Relaxed crystal structures

Ni11O12 (P-3m1), relaxed in r2SCAN+U:
{"group": "P-3m1", "cell": {"a": 5.898, "c": 7.169}, "sites": [["Ni", "2d", "1/3", "2/3", 0.3395], ["Ni", "3e", 0.5, 0, 0], ["Ni", "6i", 0.1633, 0.8367, 0.6755], ["O", "1b", 0, 0, 0.5], ["O", "2d", "1/3", "2/3", 0.8341], ["O", "3f", 0.5, 0, 0.5], ["O", "6i", 0.1797, 0.8203, 0.1802]]}

Ni11O12 (C2/m), relaxed in r2SCAN+U:
{"group": "C2/m", "cell": {"a": 8.276, "b": 8.326, "c": 6.587, "beta": 108.31}, "sites": [["Ni", "2b", 0, 0.5, 0], ["Ni", "4e", 0.25, 0.25, 0], ["Ni", "4i", 0.3288, 0, 0.3285], ["Ni", "4i", 0.8343, 0, 0.3264], ["Ni", "8j", 0.0822, 0.2471, 0.3293], ["O", "4i", 0.2709, 0, -0.0028], ["O", "4g", 0, 0.2735, 0], ["O", "4i", 0.0876, 0, 0.3557], ["O", "4i", 0.5858, 0, 0.3413], ["O", "8j", 0.3328, 0.2487, 0.3321]]}

GdNi14O16 (P4/mmm), relaxed in r2SCAN+U:
{"group": "P4/mmm", "cell": {"a": 5.97, "c": 8.462}, "sites": [["Gd", "1b", 0, 0, 0.5], ["Ni", "1c", 0.5, 0.5, 0], ["Ni", "1d", 0.5, 0.5, 0.5], ["Ni", "2f", 0, 0.5, 0], ["Ni", "2e", 0, 0.5, 0.5], ["Ni", "8r", 0.2502, 0.2502, 0.2391], ["O", "4j", 0.2762, 0.2762, 0], ["O", "4k", 0.2627, 0.2627, 0.5], ["O", "2g", 0, 0, 0.2361], ["O", "2h", 0.5, 0.5, 0.2511], ["O", "4i", 0, 0.5, 0.2503]]}

GdNi2O5 (Pbam), relaxed in r2SCAN+U:
{"group": "Pbam", "cell": {"a": 7.226, "b": 8.372, "c": 5.623}, "sites": [["Gd", "4g", 0.1384, 0.1729, 0], ["Ni", "4f", 0, 0.5, 0.257], ["Ni", "4h", 0.4167, 0.3488, 0.5], ["O", "4e", 0, 0, 0.2782], ["O", "4g", 0.1591, 0.447, 0], ["O", "4h", 0.1516, 0.4299, 0.5], ["O", "8i", 0.396, 0.206, 0.2477]]}

GdNi2O4 (P21/c), relaxed in r2SCAN+U:
{"group": "P2_1/c", "cell": {"a": 3.119, "b": 8.911, "c": 10.882, "beta": 103.96}, "sites": [["Gd", "4e", 0.0877, 0.2493, 0.3402], ["Ni", "4e", 0.1545, 0.5685, 0.3905], ["Ni", "4e", 0.3683, 0.0774, 0.6024], ["O", "4e", 0.0053, 0.5199, 0.7891], ["O", "4e", 0.306, 0.6164, 0.0298], ["O", "4e", 0.3276, 0.5861, 0.5797], ["O", "4e", 0.4187, 0.2213, 0.1674]]}

Ni7O8 (C2/m), relaxed in r2SCAN+U:
{"group": "C2/m", "cell": {"a": 11.827, "b": 11.765, "c": 5.058, "beta": 125.79}, "sites": [["Ni", "8j", 0.7484, 0.1235, 0.9975], ["Ni", "4g", 0, 0.3724, 0], ["Ni", "2c", 0, 0, 0.5], ["Ni", "2d", 0, 0.5, 0.5], ["Ni", "4h", 0, 0.2448, 0.5], ["Ni", "4f", 0.25, 0.25, 0.5], ["Ni", "4i", 0.7602, 0, 0.5175], ["O", "4i", 0.8516, 0, 0.0024], ["O", "4i", 0.6193, 0, 0.0022], ["O", "8j", 0.6351, 0.237, -0.0007], ["O", "8j", 0.8641, 0.1247, 0.4569], ["O", "8j", 0.6302, 0.125, 0.5214]]}
